Relaxed surfaces of ZrFe2 (P63/mmc)

Miller indices refer to the conventional cell with roughly a = 5.0 Å, c = 8.2 Å. A slab's termination, or an adsorbate's site, needn't be the most stable one. Unless it was free, the lattice is the bulk crystal's, which may come from another functional.

A (10-10) slab (24 Fe and 12 Zr atoms, net moment 47.6 μB), relaxed in r2SCAN:
36
Lattice="5.0362 0 0 0 8.1938 0 0 0 26.6378" pbc="T T F"
Zr 0 4.572 7.507
Zr 0 7.719 7.507
Fe 2.518 6.145 7.551
Fe 1.229 2.048 8.306
Fe 3.807 2.048 8.306
Fe 2.518 0.011 8.934
Fe 2.518 4.086 8.934
Fe 1.24 6.145 9.663
Fe 3.796 6.145 9.663
Zr 0 0.491 10.413
Fe 2.518 2.048 10.43
Zr 0 3.606 10.413
Zr 2.518 4.6 11.857
Fe 0 6.145 11.853
Zr 2.518 7.691 11.857
Fe 1.262 2.048 12.606
Fe 3.774 2.048 12.606
Fe 0 0 13.319
Fe 0 4.097 13.319
Fe 1.262 6.145 14.032
Fe 3.774 6.145 14.032
Zr 2.518 0.503 14.781
Fe 0 2.048 14.784
Zr 2.518 3.594 14.781
Zr 0 4.588 16.225
Fe 2.518 6.145 16.207
Zr 0 7.703 16.225
Fe 1.24 2.048 16.975
Fe 3.796 2.048 16.975
Fe 2.518 4.108 17.704
Fe 2.518 8.183 17.704
Fe 1.229 6.145 18.332
Fe 3.807 6.145 18.332
Zr 0 0.475 19.131
Fe 2.518 2.048 19.087
Zr 0 3.622 19.131

A (0001) slab (16 Fe and 8 Zr atoms, net moment 31.5 μB), relaxed in r2SCAN with the first 8 atoms held:
24
Lattice="5.0362 0 0 -2.5181 4.3615 0 0 0 29.8391" pbc="T T F"
Fe 0 0 12.097
Zr 2.518 1.454 12.597
Fe 0 1.457 14.145
Fe -1.256 3.633 14.145
Fe 1.256 3.633 14.145
Zr 2.518 1.454 15.694
Fe 0 0 16.194
Zr 0 2.908 16.694
Zr 2.518 1.454 7.6
Fe 0 0 7.998
Zr 0 2.908 8.58
Fe 1.26 0.728 10.04
Fe 3.776 0.728 10.04
Fe 2.518 2.906 10.04
Zr 0 2.908 11.614
Fe 1.263 0.729 18.251
Fe 3.774 0.729 18.251
Fe 2.518 2.904 18.251
Zr 0 2.908 19.769
Fe 0 0 20.309
Zr 2.518 1.454 20.897
Fe 0 1.467 22.257
Fe -1.248 3.628 22.257
Fe 1.248 3.628 22.257

A (10-12) slab (32 Fe and 16 Zr atoms, net moment 60.8 μB), relaxed in r2SCAN:
48
Lattice="5.0362 0 0 0 11.9678 0 0 0 26.6778" pbc="T T F"
Zr 0 3.208 7.695
Fe 1.259 0.557 8.031
Fe 3.777 0.557 8.031
Zr 2.518 9.881 8.234
Fe 0 5.956 8.441
Fe 2.518 2.444 8.905
Fe 0 8.379 8.876
Zr 2.518 6.936 9.417
Fe 0 10.871 9.369
Fe 1.259 4.364 9.848
Fe 3.777 4.364 9.848
Zr 0 1.721 10.296
Zr 2.518 11.943 10.527
Fe 1.274 9.281 10.81
Fe 3.762 9.281 10.81
Zr 0 6.648 11.214
Fe 2.518 2.777 11.378
Fe 2.518 5.243 11.827
Fe 0 11.202 11.873
Fe 2.518 7.708 12.309
Zr 0 3.849 12.49
Fe 1.26 1.175 12.864
Fe 3.776 1.175 12.864
Zr 2.518 10.491 13.216
Zr 0 8.769 13.461
Fe 1.258 6.119 13.814
Fe 3.778 6.119 13.814
Zr 2.518 3.444 14.188
Fe 0 11.553 14.369
Fe 2.518 8.059 14.805
Fe 0 2.05 14.85
Fe 0 4.516 15.3
Zr 2.518 0.645 15.464
Fe 1.244 9.979 15.868
Fe 3.792 9.979 15.868
Zr 0 7.318 16.151
Zr 2.518 5.572 16.382
Fe 1.259 2.929 16.83
Fe 3.778 2.929 16.83
Zr 0 0.357 17.261
Fe 2.518 8.389 17.309
Fe 0 4.849 17.773
Fe 2.518 10.882 17.802
Fe 2.518 1.337 18.237
Zr 0 9.38 18.443
Fe 1.259 6.736 18.647
Fe 3.777 6.736 18.647
Zr 2.518 4.085 18.983

A (10-11) slab (24 Fe and 12 Zr atoms, net moment 47.7 μB), relaxed in r2SCAN with the first 12 atoms held:
36
Lattice="5.0362 0 0 2.5181 9.2823 0 0 0 25.9084" pbc="T T F"
Fe 2.518 4.06 11.433
Zr 2.518 6.991 11.35
Fe 2.518 1.567 11.757
Fe 5.036 8.356 12.081
Zr 5.036 5.425 12.164
Zr 5.036 0.443 12.805
Fe 1.256 3.033 13.363
Fe 3.78 3.033 13.363
Fe 2.518 5.184 13.682
Fe 3.78 7.334 14.001
Fe 6.292 7.334 14.001
Zr 2.518 0.642 14.558
Zr 5.036 9.056 7.625
Fe 5.036 6.208 7.711
Fe 5.036 3.625 7.958
Fe 5.036 1.112 8.293
Zr 2.518 7.392 8.342
Zr 2.518 2.587 8.916
Fe 3.777 5.072 9.515
Fe 6.295 5.072 9.515
Fe 5.036 7.239 9.857
Fe 1.26 0.108 10.151
Fe 3.776 0.108 10.151
Zr 5.036 2.693 10.716
Zr 5.036 4.918 15.201
Fe 5.036 2.033 15.286
Fe 2.518 8.789 15.58
Fe 2.518 6.293 15.922
Zr 2.518 3.332 16.167
Zr 5.036 7.673 16.591
Fe 1.233 0.935 17.138
Fe 3.803 0.935 17.138
Fe 5.036 3.163 17.539
Fe 3.812 5.362 17.781
Fe 6.26 5.362 17.781
Zr 2.518 7.852 18.263

A (11-20) slab (40 Fe and 20 Zr atoms, net moment 77.5 μB), relaxed in r2SCAN with the first 24 atoms held:
60
Lattice="8.1938 0 0 0 8.7229 0 0 0 26.3345" pbc="T T F"
Fe 0 0 11.28
Fe 4.097 0 11.28
Fe 2.048 1.457 11.28
Zr 4.597 2.908 11.28
Zr 7.694 2.908 11.28
Zr 0.5 5.815 11.28
Zr 3.597 5.815 11.28
Fe 6.145 7.265 11.28
Fe 6.145 0.729 12.542
Fe 2.048 3.633 12.536
Fe 6.145 5.09 12.536
Fe 2.048 7.994 12.542
Zr 0.5 1.454 13.798
Zr 3.597 1.454 13.798
Fe 6.145 2.904 13.798
Fe 0 4.361 13.798
Fe 4.097 4.361 13.798
Fe 2.048 5.819 13.798
Zr 4.597 7.269 13.798
Zr 7.694 7.269 13.798
Fe 6.145 0.729 15.054
Fe 2.048 3.633 15.061
Fe 6.145 5.09 15.061
Fe 2.048 7.994 15.054
Fe 6.145 0.703 7.646
Fe 2.048 3.681 7.618
Fe 6.145 5.042 7.618
Fe 2.048 8.019 7.646
Zr 0.482 1.504 8.722
Zr 3.615 1.504 8.722
Zr 4.579 7.219 8.722
Zr 7.712 7.219 8.722
Fe 6.145 2.889 8.805
Fe 0 4.361 8.79
Fe 4.097 4.361 8.79
Fe 2.048 5.834 8.805
Fe 6.145 0.71 9.999
Fe 2.048 3.635 10.039
Fe 6.145 5.088 10.039
Fe 2.048 8.013 9.999
Fe 2.048 1.434 16.34
Zr 4.596 2.905 16.291
Zr 7.695 2.905 16.291
Zr 0.499 5.817 16.291
Zr 3.598 5.817 16.291
Fe 6.145 7.289 16.34
Fe 0 0 16.351
Fe 4.097 0 16.351
Fe 2.048 3.585 17.569
Fe 6.145 5.138 17.569
Fe 6.145 0.706 17.654
Fe 2.048 8.016 17.654
Fe 6.145 2.93 18.684
Fe 0 4.361 18.696
Fe 4.097 4.361 18.696
Fe 2.048 5.793 18.684
Zr 0.468 1.492 18.807
Zr 3.629 1.492 18.807
Zr 4.565 7.231 18.807
Zr 7.726 7.231 18.807

A (10-13) slab (40 Fe and 20 Zr atoms, net moment 77.1 μB), relaxed in r2SCAN with the first 19 atoms held:
60
Lattice="5.0362 0 0 2.5181 15.4383 0 0 0 26.3794" pbc="T T F"
Fe 3.774 13.447 11.164
Fe 6.298 13.447 11.164
Zr 2.518 0.677 11.32
Fe 5.036 4.497 11.935
Fe 2.518 8.045 12.13
Fe 5.036 11.594 12.324
Zr 2.518 15.414 12.939
Fe 1.262 2.644 13.095
Fe 3.774 2.644 13.095
Zr 2.518 5.316 13.249
Zr 5.036 7.078 13.325
Fe 5.036 13.916 13.287
Fe 3.78 9.75 13.479
Fe 6.292 9.75 13.479
Zr 2.518 12.419 13.635
Fe 2.518 0.8 14.25
Fe 5.036 4.349 14.445
Fe 2.518 7.897 14.639
Zr 5.036 11.717 15.254
Fe 2.518 15.421 7.636
Fe 2.518 3.539 7.834
Zr 5.036 7.403 8.316
Fe 3.783 9.998 8.603
Fe 6.289 9.998 8.603
Fe 2.518 5.811 8.665
Zr 2.518 12.7 8.656
Zr 5.036 14.567 8.695
Fe 1.271 1.713 8.911
Fe 3.765 1.713 8.911
Zr 5.036 4.338 8.974
Fe 2.518 8.161 9.621
Fe 5.036 11.774 9.753
Fe 2.518 15.287 10.026
Zr 2.518 3.679 10.646
Fe 1.246 6.34 10.751
Fe 3.79 6.34 10.751
Fe 5.036 2.184 10.986
Zr 5.036 9.02 10.953
Zr 2.518 10.784 11.033
Fe 3.78 14.388 15.437
Fe 6.292 14.388 15.437
Zr 5.036 1.618 15.538
Zr 2.518 3.382 15.624
Fe 2.518 10.237 15.611
Fe 1.271 6.057 15.822
Fe 3.765 6.057 15.822
Zr 5.036 8.714 15.911
Fe 2.518 12.572 16.633
Fe 2.518 0.627 16.818
Fe 5.036 4.234 16.955
Zr 2.518 8.074 17.587
Fe 3.808 10.698 17.655
Fe 6.264 10.698 17.655
Fe 5.036 6.589 17.898
Zr 5.036 13.293 17.861
Zr 2.518 15.143 17.908
Fe 1.266 2.393 17.968
Fe 3.77 2.393 17.968
Zr 2.518 4.991 18.258
Fe 5.036 8.884 18.716

A (11-22) slab (40 Fe and 20 Zr atoms, net moment 79.1 μB), relaxed in r2SCAN with the first 22 atoms held:
60
Lattice="8.7229 0 0 0 9.6178 0 0 0 24.9155" pbc="T T F"
Fe 0 0.853 10.718
Fe 3.633 3.256 10.721
Fe 7.994 3.259 10.715
Fe 4.361 5.662 10.718
Fe 0.729 8.065 10.721
Fe 5.09 8.068 10.715
Zr 5.815 1.279 10.98
Zr 7.269 6.088 10.98
Fe 1.457 2.598 11.791
Fe 2.904 7.407 11.791
Zr 5.815 3.918 12.601
Zr 7.269 8.727 12.601
Fe 3.633 1.941 12.861
Fe 7.994 1.937 12.866
Fe 0 4.344 12.863
Fe 0.729 6.75 12.861
Fe 5.09 6.746 12.866
Fe 4.361 9.152 12.863
Zr 2.908 4.769 13.125
Zr 1.454 9.578 13.125
Fe 5.819 1.28 13.936
Fe 7.265 6.089 13.936
Fe 2.929 0.432 7.673
Fe 1.432 5.241 7.673
Zr 7.198 1.779 8.303
Zr 5.886 6.588 8.303
Fe 4.363 2.132 8.632
Fe 3.633 4.623 8.624
Fe 8.024 4.573 8.629
Fe 8.721 6.941 8.632
Fe 0.729 9.432 8.624
Fe 5.06 9.382 8.629
Zr 1.488 2.635 8.817
Zr 2.873 7.444 8.817
Fe 5.82 3.922 9.638
Fe 7.265 8.73 9.638
Zr 2.9 0.441 10.482
Zr 1.461 5.25 10.482
Zr 1.459 2.6 14.726
Zr 2.902 7.408 14.726
Fe 3.634 0.63 15.023
Fe 7.982 0.63 14.997
Fe 4.357 3.012 15.016
Fe 0.728 5.439 15.023
Fe 5.102 5.439 14.997
Fe 0.004 7.821 15.016
Zr 7.259 3.44 15.249
Zr 5.826 8.249 15.249
Fe 2.895 4.766 16.088
Fe 1.467 9.575 16.088
Zr 5.825 1.248 16.88
Zr 7.26 6.057 16.88
Fe 5.066 4.075 17.045
Fe 8.018 8.884 17.045
Fe 0.023 1.714 17.05
Fe 0.731 4.123 17.06
Fe 4.339 6.523 17.05
Fe 3.63 8.932 17.06
Zr 2.856 2.105 17.384
Zr 1.506 6.914 17.384

A (20-21) slab (40 Fe and 20 Zr atoms, net moment 80.3 μB), relaxed in r2SCAN with the first 20 atoms held:
60
Lattice="5.0362 0 0 2.5181 16.9581 0 0 0 25.0571" pbc="T T F"
Zr 5.036 6.687 10.755
Fe 2.518 2.837 11.235
Zr 2.518 15.946 11.715
Fe 2.518 0.483 12.116
Fe 3.78 8.963 12.111
Fe 6.292 8.963 12.111
Zr 5.036 11.613 12.066
Fe 2.518 6.796 12.289
Zr 5.036 1.98 12.511
Fe 1.256 4.629 12.466
Fe 3.78 4.629 12.466
Fe 2.518 13.11 12.461
Zr 5.036 14.605 12.863
Fe 2.518 10.756 13.342
Zr 5.036 6.906 13.822
Zr 2.518 2.573 14.173
Fe 2.518 8.401 14.224
Fe 3.78 16.882 14.219
Fe 6.292 16.882 14.219
Fe 2.518 14.715 14.396
Zr 2.518 0.134 7.595
Zr 2.518 12.754 7.851
Fe 5.036 1.562 7.996
Fe 3.767 10.148 8.001
Fe 6.305 10.148 8.001
Fe 5.036 7.907 8.126
Zr 2.518 3.137 8.304
Fe 5.036 14.282 8.279
Fe 1.241 5.736 8.367
Fe 3.795 5.736 8.367
Zr 2.518 15.745 8.703
Fe 5.036 11.928 9.105
Zr 2.518 8.036 9.497
Fe 1.265 1.052 10.007
Fe 3.771 1.052 10.007
Zr 5.036 3.667 9.969
Fe 5.036 9.527 10.013
Fe 5.036 15.841 10.186
Fe 2.518 5.185 10.357
Zr 2.518 11.041 10.412
Fe 3.762 13.671 10.35
Fe 6.31 13.671 10.35
Fe 5.036 4.078 14.574
Zr 5.036 9.908 14.587
Fe 3.77 12.538 14.579
Fe 6.302 12.538 14.579
Zr 2.518 5.588 15.104
Fe 5.036 1.673 15.474
Zr 5.036 14.794 15.882
Fe 1.206 7.88 16.239
Fe 3.83 7.88 16.239
Zr 2.518 10.439 16.304
Fe 2.518 16.268 16.302
Fe 5.036 5.686 16.513
Fe 1.27 3.456 16.579
Fe 3.766 3.456 16.579
Fe 5.036 11.972 16.627
Zr 2.518 0.839 16.726
Zr 2.518 13.462 17.014
Fe 5.036 9.648 17.429

A (21-30) slab (56 Fe and 28 Zr atoms, net moment 109.8 μB), relaxed in r2SCAN:
84
Lattice="8.1938 0 0 0 13.3245 0 0 0 25.9898" pbc="T T F"
Fe 6.145 5.794 7.605
Zr 4.534 12.546 7.606
Zr 7.757 12.546 7.606
Fe 2.048 4.445 7.868
Fe 2.048 11.04 7.973
Fe 4.105 9.608 8.11
Fe 8.186 9.608 8.11
Fe 6.145 1.369 8.365
Fe 6.145 8.139 8.441
Zr 0.47 6.672 8.584
Zr 3.627 6.672 8.584
Fe 2.048 0.011 8.69
Zr 4.576 3.711 9.075
Zr 7.715 3.711 9.075
Fe 6.145 10.529 9.127
Fe 2.048 9.053 9.416
Fe 2.048 2.398 9.451
Fe 0.005 0.943 9.711
Fe 4.092 0.943 9.711
Fe 6.145 6.163 9.929
Fe 6.145 12.85 10.025
Fe 2.048 4.741 10.212
Zr 0.492 11.432 10.295
Zr 3.605 11.432 10.295
Fe 6.145 1.905 10.812
Zr 4.592 8.57 10.79
Zr 7.699 8.57 10.79
Fe 2.048 7.127 11.041
Fe 2.048 0.491 11.122
Fe 0.002 5.7 11.302
Fe 4.095 5.7 11.302
Fe 6.145 4.267 11.581
Fe 6.145 10.968 11.637
Zr 0.492 2.863 11.895
Zr 3.605 2.863 11.895
Fe 2.048 9.501 11.907
Fe 6.145 6.65 12.408
Zr 4.598 0.015 12.474
Zr 7.693 0.015 12.474
Fe 2.048 5.232 12.707
Fe 2.048 11.901 12.746
Fe 0 10.469 12.995
Fe 4.097 10.469 12.995
Fe 6.145 9.037 13.244
Fe 6.145 2.382 13.283
Zr 0.501 7.599 13.516
Zr 3.596 7.599 13.516
Fe 2.048 0.964 13.581
Zr 4.589 4.751 14.095
Zr 7.702 4.751 14.095
Fe 6.145 11.438 14.082
Fe 2.048 3.347 14.409
Fe 2.048 9.971 14.353
Fe 4.099 1.914 14.688
Fe 8.192 1.914 14.688
Fe 6.145 0.487 14.948
Fe 6.145 7.123 14.868
Fe 2.048 5.709 15.178
Zr 0.495 12.368 15.199
Zr 3.602 12.368 15.199
Zr 4.589 9.507 15.695
Zr 7.702 9.507 15.695
Fe 6.145 2.873 15.777
Fe 2.048 8.089 15.965
Fe 2.048 1.451 16.061
Fe 4.102 6.671 16.279
Fe 8.188 6.671 16.279
Fe 6.145 5.215 16.538
Fe 6.145 11.886 16.574
Zr 0.479 3.903 16.915
Zr 3.618 3.903 16.915
Fe 2.048 10.409 16.863
Fe 6.145 7.603 17.3
Zr 4.567 0.942 17.405
Zr 7.724 0.942 17.405
Fe 2.048 12.799 17.549
Fe 2.048 6.245 17.624
Fe 0.008 11.33 17.88
Fe 4.089 11.33 17.88
Fe 6.145 9.899 18.016
Fe 6.145 3.169 18.122
Fe 2.048 1.82 18.385
Zr 0.437 8.393 18.383
Zr 3.66 8.393 18.383

A (20-23) slab (48 Fe and 24 Zr atoms, net moment 94.4 μB), relaxed in r2SCAN with the first 30 atoms held:
72
Lattice="5.0362 0 0 2.5181 20.9704 0 0 0 25.6775" pbc="T T F"
Zr 5.036 8.181 10.68
Zr 2.518 1.477 10.908
Fe 2.518 4.373 11.365
Fe 3.774 14.862 11.361
Fe 6.298 14.862 11.361
Fe 2.518 6.883 11.504
Fe 2.518 9.394 11.643
Fe 3.78 19.875 11.648
Fe 6.292 19.875 11.648
Zr 2.518 12.29 12.1
Zr 5.036 5.586 12.328
Fe 5.036 0.961 12.356
Zr 2.518 17.306 12.384
Zr 5.036 10.602 12.613
Fe 1.262 3.016 13.065
Fe 3.774 3.016 13.065
Fe 5.036 13.498 13.069
Fe 5.036 16.008 13.208
Fe 5.036 18.518 13.348
Fe 1.256 8.03 13.352
Fe 3.78 8.03 13.352
Zr 2.518 0.444 13.804
Zr 2.518 14.71 14.033
Zr 2.518 5.46 14.088
Fe 2.518 10.085 14.061
Zr 2.518 19.726 14.317
Fe 5.036 1.652 14.773
Fe 3.78 12.141 14.769
Fe 6.292 12.141 14.769
Fe 5.036 4.162 14.913
Zr 5.036 4.266 7.677
Fe 5.036 7.166 8.08
Fe 5.036 9.603 8.186
Fe 1.256 1.699 8.371
Fe 3.78 1.699 8.371
Fe 5.036 12.218 8.38
Zr 5.036 14.987 8.806
Zr 2.518 8.326 8.873
Fe 2.518 3.702 8.962
Zr 5.036 20.085 8.951
Zr 2.518 13.212 9.202
Fe 1.265 5.755 9.648
Fe 3.771 5.755 9.648
Fe 2.518 16.128 9.693
Fe 2.518 18.695 9.803
Fe 5.036 0.241 9.941
Fe 3.769 10.727 9.94
Fe 6.303 10.727 9.94
Zr 5.036 3.176 10.452
Zr 5.036 17.453 10.641
Fe 5.036 12.799 10.681
Fe 5.036 6.682 15.053
Fe 3.778 17.18 15.072
Fe 6.294 17.18 15.072
Zr 5.036 9.543 15.465
Zr 2.518 2.846 15.687
Zr 5.036 14.687 15.821
Fe 5.036 19.247 15.796
Zr 2.518 7.814 16.132
Fe 1.256 0.295 16.44
Fe 3.78 0.295 16.44
Fe 2.518 10.788 16.468
Fe 2.518 13.329 16.556
Fe 1.237 5.258 16.692
Fe 3.8 5.258 16.692
Fe 2.518 15.815 16.68
Zr 2.518 18.717 17.097
Zr 5.036 2.674 17.376
Zr 5.036 11.971 17.402
Fe 5.036 7.349 17.459
Fe 1.199 9.463 18.005
Fe 3.837 9.463 18.005
